Relaxed structures from a DFT study of these cases:
- HfCl4 adsorbed on a full inhibitor layer of trimethoxy(propyl)silane (bound by Si(nPr)(OMe)3 + H* → SiC5H13O2* + CH4O; 1.6 per nm²) on amorphous Ta2O5 with 4.7 OH per nm²
- the reaction O-H* + HfCl4 → O-HfCl3* + HCl at a full inhibitor layer of trimethoxy(propyl)silane (bound by Si(nPr)(OMe)3 + H* → SiC5H13O2* + CH4O; 1.6 per nm²) on amorphous Ta2O5 with 4.7 OH per nm²
- the reaction O-[C5H13O2Si]* + HfCl4 → O-HfCl3* + [C5H13O2Si]Cl at a full inhibitor layer of trimethoxy(propyl)silane (bound by Si(nPr)(OMe)3 + H* → SiC5H13O2* + CH4O; 1.6 per nm²) on amorphous Ta2O5 with 4.7 OH per nm²
- HfCl4 adsorbed on a full inhibitor layer of trimethoxy(propyl)silane (bound by Si(nPr)(OMe)3 + H* → SiC5H13O2* + CH4O; 1.6 per nm²), less one molecule per cell, on amorphous Ta2O5 with 4.7 OH per nm²
- the reaction O-H* + HfCl4 → O-HfCl3* + HCl at a full inhibitor layer of trimethoxy(propyl)silane (bound by Si(nPr)(OMe)3 + H* → SiC5H13O2* + CH4O; 1.6 per nm²), less one molecule per cell, on amorphous Ta2O5 with 4.7 OH per nm²
- the reaction O-[C5H13O2Si]* + HfCl4 → O-HfCl3* + [C5H13O2Si]Cl at a full inhibitor layer of trimethoxy(propyl)silane (bound by Si(nPr)(OMe)3 + H* → SiC5H13O2* + CH4O; 1.6 per nm²), less one molecule per cell, on amorphous Ta2O5 with 4.7 OH per nm²

They can include metastable forms and reference structures, such as a clean host or a free molecule. Learned potentials proposed many of the starting structures, and made any amorphous part.

A slab (Cl3H11HfO66Ta24), relaxed in r2SCAN+rVV10 with the first 49 atoms held:
105
Lattice="11.1278 0 0 -0.443 11.4116 0 0 0 27.5" pbc="T T F"
H 3.724 9.519 6
H 2.882 7.387 6.176
O 2.842 9.295 6.318
O 2.924 6.495 6.567
H 0.595 9.244 6.573
H 1.854 0.684 7.546
O 0.745 9.534 7.479
H 6.773 5.905 7.679
O 9.882 7.999 7.74
O 7.698 6.181 7.752
O 4.599 10.291 7.785
O 2.536 0.328 8.125
O 4.84 5.154 8.054
Ta 2.679 9.712 8.248
Ta 3.183 6.081 8.387
O 7.596 0.341 8.471
O 9.711 10.951 8.577
H 5.228 4.593 8.747
O 1.61 5.16 8.701
O 10.525 2.332 8.774
O 10.202 5.142 8.752
Ta 9.133 6.652 8.841
O 3.209 7.957 8.753
Ta 5.841 0.005 9.033
O 1.934 2.64 8.963
Ta 10.502 9.309 9.037
O 4.866 1.625 9.154
Ta 9.224 1.087 9.33
Ta 0.371 3.85 9.551
O 7.918 2.576 9.663
O 1.227 9.525 9.707
Ta 3.028 1.444 9.814
O 8.508 8.423 9.819
O 3.427 10.754 9.916
O -0.254 7.551 10.129
O 3.652 5.793 10.381
O 8.093 5.995 10.474
O 5.946 4.169 10.618
O 5.814 10.594 10.649
Ta 7.89 4.029 10.814
O 9.86 3.814 10.904
O 9.649 0.663 11.041
O 5.704 8.032 10.97
O 10.435 9.963 11.014
O 1.763 1.004 11.234
O 3.557 2.826 11.165
O 1.224 3.877 11.188
Ta 7.494 7.897 11.373
O 2.809 8.551 11.393
Ta 4.33 4.612 11.555
Ta 0.794 8.422 11.558
Ta 4.365 9.529 11.565
Ta -0.224 11.402 12.23
O 1.223 6.774 12.43
O 7.704 9.41 12.46
O 3.762 11.169 12.516
O -0.046 2.027 12.556
O 8.006 3.498 12.582
Ta 1.954 2.7 12.709
O 10.189 8.086 12.717
O 0.985 9.981 12.726
O 5.379 5.489 12.901
Ta 10.03 3.586 12.981
O 2.926 4.575 12.963
O 9.961 5.425 12.994
O 7.668 6.825 13.003
O 4.875 9.012 13.322
O 3.58 2.25 13.649
O 9.677 11.109 13.691
O 1.613 0.866 13.774
O 0.789 3.913 13.827
Ta 1.721 5.787 14.02
Ta 3.458 0.353 14.086
Ta 9.635 7.007 14.094
O 3.094 7.134 14.149
Ta 8.173 10.146 14.171
O 6.649 11.24 14.26
Ta 6.475 5.935 14.359
O 9.396 3.175 14.756
O 0.141 6.66 14.928
O 2.888 10.007 14.945
Ta 4.035 8.502 14.983
O 8.623 8.469 14.957
O 8.325 5.668 15.133
O 6.274 4.305 15.315
O 5.6 7.201 15.327
O 4.776 0.743 15.482
O 2.282 5.354 15.805
Ta 8.025 3.749 15.899
Ta 6.493 0.31 16.091
O 5.355 9.644 16.147
O 7.324 2.002 16.17
O 7.965 10.729 16.182
H 5.983 9.053 16.58
O 3.087 7.89 16.738
H 8.407 10.326 16.935
H 2.747 8.652 17.227
Hf 1.992 6.165 17.525
O 8.521 4.198 17.623
O 6.329 0.151 17.972
H 9.416 4.382 17.976
Cl 0.495 7.933 18.18
Cl 0.43 4.462 18.25
H 5.625 10.894 18.606
Cl 3.763 5.678 18.965

A molecule (C5ClH13O2Si), relaxed in r2SCAN+rVV10:
22
C5ClH13O2Si
Si -0.848 0.327 -0.428
C 1.855 -1.456 0.611
C 0.511 -2.094 0.281
C -0.244 -1.37 -0.844
H 1.735 -0.429 0.961
H 2.376 -2.016 1.389
H 2.501 -1.434 -0.27
H 0.669 -3.135 -0.014
H -0.115 -2.119 1.178
H 0.381 -1.308 -1.742
H -1.128 -1.945 -1.141
C 1.215 1.904 -1.181
O 0.301 1.457 -0.191
H 1.785 2.732 -0.762
H 0.688 2.251 -2.074
H 1.909 1.106 -1.461
C -2.336 1.361 1.559
O -1.722 0.241 0.931
H -3.079 1.814 0.899
H -2.831 1.005 2.461
H -1.589 2.111 1.829
Cl -2.034 0.999 -1.993
